Relaxed crystal structures

AgMgGaSe3 (C2221), relaxed in r2SCAN:
{"group": "C222_1", "cell": {"a": 16.833, "b": 6.103, "c": 5.91}, "sites": [["Ag", "4a", 0.4125, 0, 0], ["Mg", "4a", 0.7537, 0, 0], ["Ga", "4a", 0.0794, 0, 0], ["Se", "4b", 0, 0.7735, 0.25], ["Se", "8c", 0.1648, 0.2342, 0.2225]]}

AgHg2GaSe4 (I-42m), relaxed in r2SCAN:
{"group": "I-42m", "cell": {"a": 6.093, "c": 11.704}, "sites": [["Ag", "2a", 0, 0, 0], ["Hg", "4d", 0, 0.5, 0.25], ["Ga", "2b", 0, 0, 0.5], ["Se", "8i", 0.234, 0.234, 0.3849]]}

AgHg2AlSe4 (I-42m), relaxed in r2SCAN:
{"group": "I-42m", "cell": {"a": 6.093, "c": 11.637}, "sites": [["Ag", "2a", 0, 0, 0], ["Hg", "4d", 0, 0.5, 0.25], ["Al", "2b", 0, 0, 0.5], ["Se", "8i", 0.2323, 0.2323, 0.3857]]}
